Relaxed crystal structures

Ta (P42/mnm), relaxed in PBEsol:
{"group": "P4_2/mnm", "cell": {"a": 10.127, "c": 5.284}, "sites": [["Ta", "2a", 0, 0, 0], ["Ta", "4f", 0.3949, 0.3949, 0], ["Ta", "8i", 0.0672, 0.7391, 0], ["Ta", "8i", 0.1287, 0.4652, 0], ["Ta", "8j", 0.1814, 0.1814, 0.2508]]}
